Relaxed structures: P4/mbm YB4(001) on Fm-3m Cu(100)

1 cell of YB4(001) on 8 of Cu(100), with [010] along [001]; the film is strained by +0.6% and +0.6% in the plane and +0.0% along its normal. The learned potential PET-MAD placed the film on the substrate, for up to three pairs of terminations. DFT then relaxed up to 6 Å on each side of the interface, with the rest of the substrate held and the rest of the film rigid, and the same atoms of each slab alone.

The interface (48 B, 56 Cu and 12 Y atoms), relaxed in r2SCAN+rVV10:
116
Lattice="5.0479 5.0479 0 -5.0479 5.0479 0 0 0 35.84" pbc="T T F"
Cu 0 2.523 6.747
Cu -2.524 5.047 6.747
Cu 0 5.047 6.747
Cu 2.524 5.047 6.747
Cu -2.524 7.571 6.747
Cu 0 7.571 6.747
Cu 2.524 7.571 6.747
Cu 0 10.095 6.747
Cu 1.261 1.261 8.465
Cu -1.263 3.784 8.465
Cu 1.261 3.784 8.465
Cu 3.785 3.785 8.465
Cu -1.263 6.308 8.465
Cu 1.261 6.308 8.465
Cu 3.785 6.308 8.465
Cu 1.261 8.832 8.465
Cu 0.001 0.001 10.242
Cu -2.523 2.525 10.242
Cu 0.001 2.525 10.242
Cu 2.525 2.525 10.242
Cu -2.523 5.049 10.242
Cu 0.001 5.049 10.242
Cu 2.525 5.049 10.242
Cu 0.001 7.573 10.242
Cu -1.262 1.262 11.996
Cu 1.262 1.262 11.996
Cu -3.786 3.786 11.996
Cu -1.262 3.786 11.996
Cu 1.262 3.786 11.996
Cu 3.786 3.786 11.996
Cu -1.262 6.31 11.996
Cu 1.262 6.31 11.996
Cu -2.534 2.539 13.757
Cu 0.011 2.539 13.757
Cu 2.509 2.534 13.757
Cu -2.538 5.037 13.757
Cu 0.016 5.037 13.757
Cu 2.514 5.033 13.757
Cu 0.016 7.582 13.757
Cu 0.011 10.081 13.757
Cu -1.261 1.262 15.479
Cu 1.248 1.262 15.507
Cu -1.26 3.801 15.507
Cu -1.26 6.31 15.479
Cu 1.278 6.31 15.507
Cu -1.261 8.819 15.507
Cu -3.785 3.786 15.632
Cu 1.263 3.786 15.632
Cu -2.45 2.468 17.298
Cu -0.072 2.468 17.299
Cu -2.466 5.121 17.298
Cu -0.054 5.122 17.3
Cu 2.599 5.104 17.299
Cu 4.977 5.104 17.299
Cu -2.466 7.498 17.298
Cu -0.054 7.499 17.299
B -3.783 3.786 18.124
B 1.265 3.786 18.124
B -1.259 2.147 19.403
B 1.969 2.7 19.374
B -2.696 3.083 19.374
B 0.179 3.083 19.375
B 2.352 4.489 19.374
B -3.079 4.873 19.374
B 0.562 4.872 19.375
B 3.789 5.425 19.404
B -2.143 6.31 19.403
B -0.373 6.31 19.404
B 0.562 7.748 19.375
B 0.179 9.537 19.375
B -3.782 3.786 20.517
B 1.266 3.786 20.517
Y 0.598 1.262 21.375
Y -1.258 4.454 21.374
Y 1.933 6.31 21.374
Y -1.258 8.166 21.374
B -3.782 3.786 22.148
B 1.266 3.786 22.148
B -1.258 2.148 23.316
B 1.955 2.707 23.341
B -2.702 3.097 23.34
B 0.186 3.097 23.341
B 2.346 4.476 23.34
B -3.093 4.866 23.34
B 0.577 4.866 23.34
B 3.79 5.426 23.316
B -2.143 6.31 23.316
B -0.373 6.31 23.316
B 0.577 7.754 23.34
B 0.186 9.523 23.34
B -3.782 3.787 24.539
B 1.267 3.788 24.539
Y -1.258 4.458 25.349
Y 1.939 6.311 25.35
Y 0.59 1.262 25.351
Y -1.258 8.155 25.35
B -3.782 3.786 26.148
B 1.266 3.786 26.147
B -1.258 2.163 27.343
B -2.709 3.105 27.35
B 3.788 5.409 27.344
B -2.161 6.309 27.344
B -0.356 6.31 27.343
B 1.946 2.713 27.35
B 0.193 3.106 27.352
B 2.338 4.465 27.353
B -3.103 4.858 27.352
B 0.585 4.858 27.352
B 0.585 7.76 27.351
B 0.193 9.514 27.352
B -3.783 3.785 28.672
B 1.265 3.787 28.673
Y 0.599 1.268 29.128
Y -1.259 4.449 29.129
Y 1.922 6.314 29.131
Y -1.257 8.173 29.13

The strained slab of P4/mbm YB4(001) alone (48 B and 12 Y atoms), relaxed in r2SCAN+rVV10:
60
Lattice="5.0479 5.0479 0 -5.0479 5.0479 0 0 0 24" pbc="T T F"
B -3.78 3.789 6.655
B 1.268 3.788 6.655
B 2.023 2.664 7.584
B -2.656 3.034 7.584
B 0.144 3.033 7.585
B 2.392 4.543 7.584
B -3.025 4.912 7.584
B 0.514 4.912 7.585
B 0.513 7.713 7.584
B 0.144 9.59 7.585
B -1.256 2.118 7.791
B 3.792 5.458 7.792
B -2.11 6.312 7.791
B -0.402 6.312 7.793
B -3.78 3.788 8.689
B 1.268 3.788 8.689
Y 0.596 1.264 9.575
Y -1.256 4.461 9.574
Y 1.94 6.312 9.574
Y -1.256 8.164 9.574
B -3.78 3.789 10.355
B 1.268 3.789 10.354
B -1.255 2.144 11.585
B 1.963 2.712 11.557
B -2.703 3.094 11.556
B 0.192 3.094 11.556
B 2.346 4.484 11.556
B -3.085 4.866 11.556
B 0.573 4.866 11.556
B 3.792 5.434 11.585
B -2.135 6.313 11.585
B -0.377 6.313 11.585
B 0.573 7.76 11.556
B 0.191 9.532 11.556
B -3.779 3.79 12.754
B 1.269 3.791 12.754
Y 0.592 1.265 13.566
Y -1.256 4.461 13.564
Y 1.941 6.314 13.565
Y -1.255 8.158 13.565
B -3.78 3.789 14.363
B 1.269 3.789 14.362
B -1.256 2.166 15.558
B 1.948 2.716 15.565
B -2.706 3.108 15.565
B 0.195 3.109 15.566
B 2.34 4.468 15.568
B -3.1 4.861 15.567
B 0.587 4.861 15.566
B 3.791 5.412 15.559
B -2.158 6.312 15.559
B -0.354 6.313 15.558
B 0.587 7.763 15.566
B 0.195 9.517 15.567
B -3.78 3.788 16.887
B 1.268 3.789 16.888
Y 0.602 1.271 17.343
Y -1.256 4.451 17.344
Y 1.924 6.317 17.346
Y -1.255 8.176 17.345

The interface (48 B, 56 Cu and 12 Y atoms), relaxed in r2SCAN+rVV10:
116
Lattice="5.0479 5.0479 0 -5.0479 5.0479 0 0 0 38.4" pbc="T T F"
Cu 0 2.523 7.399
Cu -2.524 5.047 7.399
Cu 0 5.047 7.399
Cu 2.524 5.047 7.399
Cu -2.524 7.571 7.399
Cu 0 7.571 7.399
Cu 2.524 7.571 7.399
Cu 0 10.095 7.399
Cu 1.261 1.261 9.117
Cu -1.263 3.784 9.117
Cu 1.261 3.784 9.117
Cu 3.785 3.785 9.117
Cu -1.263 6.308 9.117
Cu 1.261 6.308 9.117
Cu 3.785 6.308 9.117
Cu 1.261 8.832 9.117
Cu 0.001 0.001 10.894
Cu -2.523 2.525 10.894
Cu 0.001 2.525 10.894
Cu 2.525 2.525 10.894
Cu -2.523 5.049 10.894
Cu 0.001 5.049 10.894
Cu 2.525 5.049 10.894
Cu 0.001 7.573 10.894
Cu -1.262 1.262 12.648
Cu 1.262 1.262 12.648
Cu -3.786 3.786 12.648
Cu -1.262 3.786 12.648
Cu 1.262 3.786 12.648
Cu 3.786 3.786 12.648
Cu -1.262 6.31 12.648
Cu 1.262 6.31 12.648
Cu 0.052 2.511 14.444
Cu 2.483 5.031 14.407
Cu -5.025 5.061 14.404
Cu -2.505 5.09 14.407
Cu 0.021 5.054 14.423
Cu 0.014 7.521 14.444
Cu -2.528 7.552 14.423
Cu 2.512 7.55 14.404
Cu -1.226 3.81 16.047
Cu -1.283 8.8 16.046
Cu -3.742 3.843 16.125
Cu 3.732 6.268 16.125
Cu 1.236 6.244 16.302
Cu -3.716 6.339 16.302
Cu 1.268 3.828 16.38
Cu -1.301 6.306 16.381
Cu -2.425 2.681 17.723
Cu 4.894 4.952 17.723
Cu -0.06 2.357 17.961
Cu 0.17 7.636 17.96
Cu 2.834 3.115 18.127
Cu -0.59 4.739 18.129
Cu 1.717 5.671 18.749
Cu -3.142 5.859 18.749
Y -2.579 3.281 20.333
Y 4.298 5.111 20.333
Y 1.094 3.266 20.352
Y -0.735 6.485 20.351
B -3.238 5.783 20.855
B 1.795 5.769 20.855
B 0.715 1.416 22.142
B -3.938 4.713 22.143
B 2.866 6.47 22.143
B 1.115 6.865 22.142
B -0.734 2.369 22.163
B -0.733 4.156 22.179
B 2.474 4.709 22.156
B -2.178 5.105 22.156
B 0.717 5.105 22.154
B -2.574 6.862 22.154
B -1.625 8.312 22.179
B 0.163 8.313 22.163
B -3.259 5.788 23.343
B 1.791 5.79 23.344
Y -2.565 3.264 24.138
Y 1.103 3.263 24.138
Y 4.317 5.096 24.138
Y -0.732 6.476 24.137
B -3.257 5.787 24.972
B 1.791 5.789 24.974
B 0.707 1.422 26.158
B -0.739 2.381 26.159
B -0.725 4.148 26.161
B -3.94 4.702 26.159
B 2.496 4.716 26.159
B -2.168 5.107 26.158
B 0.719 5.085 26.161
B 2.863 6.491 26.159
B -2.574 6.874 26.158
B 1.088 6.861 26.159
B -1.615 8.319 26.159
B 0.151 8.305 26.157
B -3.255 5.788 27.358
B 1.793 5.79 27.359
Y -2.629 3.264 28.159
Y 1.159 3.263 28.157
Y 4.316 5.152 28.16
Y -0.733 6.415 28.156
B -3.257 5.788 29.01
B 1.79 5.787 29.009
B -0.737 2.41 29.943
B -0.735 4.115 29.948
B -1.586 8.309 29.949
B 0.119 8.309 29.942
B 0.667 1.482 30.131
B -4.007 4.67 30.13
B 2.533 4.666 30.134
B -2.144 5.037 30.137
B 0.673 5.036 30.13
B 2.906 6.534 30.14
B -2.509 6.902 30.142
B 1.039 6.902 30.137
B -3.264 5.786 31.07
B 1.788 5.785 31.07

The strained slab of P4/mbm YB4(001) alone (48 B and 12 Y atoms), relaxed in r2SCAN+rVV10:
60
Lattice="5.0479 5.0479 0 -5.0479 5.0479 0 0 0 24" pbc="T T F"
Y -2.602 3.255 6.66
Y 1.173 3.255 6.661
Y 4.334 5.141 6.661
Y -0.714 6.415 6.661
B -3.238 5.778 7.113
B 1.81 5.778 7.113
B 0.732 1.41 8.423
B -0.714 2.352 8.43
B -0.714 4.157 8.431
B -3.917 4.7 8.424
B 2.489 4.7 8.424
B -2.159 5.099 8.424
B 0.732 5.099 8.424
B 2.888 6.457 8.424
B -2.558 6.856 8.424
B 1.131 6.856 8.424
B -1.617 8.302 8.43
B 0.189 8.302 8.43
B -3.238 5.778 9.624
B 1.81 5.778 9.624
Y -2.573 3.255 10.406
Y 1.146 3.254 10.407
Y 4.335 5.114 10.406
Y -0.715 6.443 10.406
B -3.238 5.777 11.248
B 1.809 5.778 11.25
B 0.725 1.412 12.434
B -0.72 2.372 12.435
B -0.706 4.138 12.437
B -3.921 4.692 12.435
B 2.515 4.706 12.435
B -2.149 5.097 12.434
B 0.738 5.075 12.437
B 2.882 6.481 12.435
B -2.555 6.864 12.434
B 1.107 6.851 12.435
B -1.597 8.309 12.435
B 0.169 8.295 12.433
B -3.236 5.779 13.633
B 1.812 5.78 13.635
Y -2.611 3.254 14.435
Y 1.178 3.253 14.433
Y 4.335 5.143 14.436
Y -0.714 6.405 14.432
B -3.238 5.779 15.285
B 1.809 5.777 15.285
B -0.718 2.4 16.219
B -0.716 4.106 16.224
B -1.568 8.299 16.225
B 0.138 8.299 16.218
B 0.686 1.472 16.407
B -3.988 4.66 16.405
B 2.552 4.656 16.41
B -2.125 5.027 16.413
B 0.692 5.026 16.407
B 2.925 6.524 16.416
B -2.49 6.893 16.418
B 1.058 6.892 16.413
B -3.245 5.776 17.346
B 1.806 5.775 17.346

The interface (48 B, 56 Cu and 12 Y atoms), relaxed in r2SCAN+rVV10:
116
Lattice="5.0479 5.0479 0 -5.0479 5.0479 0 0 0 38.4" pbc="T T F"
Cu 0 2.523 7.179
Cu -2.524 5.047 7.179
Cu 0 5.047 7.179
Cu 2.524 5.047 7.179
Cu -2.524 7.571 7.179
Cu 0 7.571 7.179
Cu 2.524 7.571 7.179
Cu 0 10.095 7.179
Cu 1.261 1.261 8.898
Cu -1.263 3.784 8.898
Cu 1.261 3.784 8.898
Cu 3.785 3.785 8.898
Cu -1.263 6.308 8.898
Cu 1.261 6.308 8.898
Cu 3.785 6.308 8.898
Cu 1.261 8.832 8.898
Cu 0.001 0.001 10.675
Cu -2.523 2.525 10.675
Cu 0.001 2.525 10.675
Cu 2.525 2.525 10.675
Cu -2.523 5.049 10.675
Cu 0.001 5.049 10.675
Cu 2.525 5.049 10.675
Cu 0.001 7.573 10.675
Cu -1.262 1.262 12.429
Cu 1.262 1.262 12.429
Cu -3.786 3.786 12.429
Cu -1.262 3.786 12.429
Cu 1.262 3.786 12.429
Cu 3.786 3.786 12.429
Cu -1.262 6.31 12.429
Cu 1.262 6.31 12.429
Cu 0 0 14.192
Cu -2.523 2.524 14.179
Cu 0 2.511 14.24
Cu 2.524 2.524 14.179
Cu -2.521 5.048 14.158
Cu 0 5.048 14.202
Cu 2.522 5.048 14.158
Cu 0 7.585 14.241
Cu -3.722 3.836 15.977
Cu -1.323 3.793 15.956
Cu 1.325 3.793 15.956
Cu 3.724 3.836 15.978
Cu -3.724 6.261 15.977
Cu -1.326 6.304 15.954
Cu 1.327 6.303 15.953
Cu 3.725 6.262 15.978
Cu 0.003 2.478 17.405
Cu 0.003 7.617 17.4
Cu 0.001 5.052 17.606
Cu -5.047 5.047 17.761
Cu -2.47 5.053 17.833
Cu 2.471 5.053 17.833
Cu -2.517 2.531 18.124
Cu -2.517 7.578 18.125
Y 0.012 3.203 19.875
Y 0.012 6.916 19.875
B -2.513 2.536 20.269
B 2.535 2.536 20.269
B -1.449 1.806 21.534
B 1.473 1.806 21.535
B -1.848 3.626 21.544
B 1.872 3.626 21.545
B -1.848 6.495 21.545
B 1.872 6.494 21.544
B -1.449 8.314 21.534
B 1.473 8.313 21.534
B 0.012 0.905 21.651
B -0.854 5.06 21.658
B 0.878 5.06 21.658
B 0.012 9.215 21.651
B -2.512 2.536 22.711
B 2.536 2.536 22.712
Y 0.012 3.211 23.56
Y -3.22 5.059 23.579
Y 3.245 5.061 23.579
Y 0.013 6.909 23.561
B -2.511 2.535 24.352
B 2.536 2.536 24.354
B -1.423 1.855 25.548
B -1.829 3.622 25.548
B 1.833 3.61 25.549
B -0.871 5.067 25.549
B 0.895 5.053 25.547
B -1.807 6.512 25.549
B 1.853 6.498 25.549
B -1.44 8.287 25.549
B 1.451 8.266 25.548
B 0.006 9.225 25.549
B 0.02 0.896 25.551
B 1.464 1.833 25.551
B -2.511 2.536 26.741
B 2.537 2.537 26.741
Y 0.011 3.199 27.574
Y -3.157 5.059 27.582
Y 3.179 5.06 27.584
Y 0.013 6.917 27.577
B -2.511 2.535 28.363
B 2.535 2.535 28.363
B -0.869 5.058 29.442
B 0.892 5.058 29.438
B 0.013 0.879 29.509
B 0.012 9.235 29.506
B -1.428 1.859 29.56
B 1.452 1.86 29.562
B -1.783 3.59 29.562
B 1.805 3.59 29.56
B -1.782 6.527 29.561
B 1.804 6.527 29.56
B -1.429 8.257 29.56
B 1.452 8.257 29.56
B -2.514 2.533 30.818
B 2.535 2.536 30.819
Y -3.069 5.061 31.238
Y 3.087 5.059 31.24

The strained slab of P4/mbm YB4(001) alone (48 B and 12 Y atoms), relaxed in r2SCAN+rVV10:
60
Lattice="5.0479 5.0479 0 -5.0479 5.0479 0 0 0 25.6" pbc="T T F"
Y 0.017 3.067 7.079
Y 0.016 7.063 7.079
B -2.507 2.541 7.511
B 2.541 2.541 7.512
B -1.451 1.813 8.783
B 1.484 1.814 8.784
B -1.836 3.621 8.78
B 1.869 3.621 8.78
B -0.846 5.065 8.812
B 0.879 5.065 8.811
B -1.836 6.509 8.781
B 1.869 6.509 8.78
B -1.451 8.316 8.784
B 1.484 8.316 8.784
B 0.017 0.918 8.887
B 0.017 9.211 8.887
B -2.507 2.541 9.973
B 2.54 2.541 9.974
Y 0.016 3.209 10.789
Y -3.212 5.064 10.826
Y 3.245 5.065 10.826
Y 0.017 6.921 10.789
B -2.507 2.54 11.607
B 2.54 2.541 11.609
B 0.024 0.901 12.802
B 1.468 1.838 12.802
B -1.419 1.86 12.799
B -1.825 3.626 12.799
B 1.837 3.614 12.8
B -0.866 5.072 12.8
B 0.9 5.057 12.798
B -1.803 6.517 12.8
B 1.857 6.503 12.8
B -1.435 8.291 12.8
B 1.456 8.271 12.799
B 0.01 9.23 12.799
B -2.506 2.54 13.991
B 2.541 2.542 13.992
Y 0.015 3.203 14.824
Y -3.153 5.064 14.832
Y 3.184 5.065 14.835
Y 0.017 6.922 14.828
B -2.507 2.54 15.614
B 2.54 2.54 15.614
B -0.864 5.063 16.693
B 0.897 5.063 16.688
B 0.017 0.883 16.759
B -1.424 1.864 16.811
B 1.456 1.865 16.812
B -1.779 3.595 16.812
B 1.809 3.595 16.811
B -1.778 6.532 16.811
B 1.809 6.531 16.811
B -1.425 8.262 16.811
B 1.457 8.261 16.811
B 0.016 9.24 16.756
B -2.51 2.538 18.069
B 2.54 2.541 18.069
Y -3.064 5.065 18.489
Y 3.091 5.064 18.491
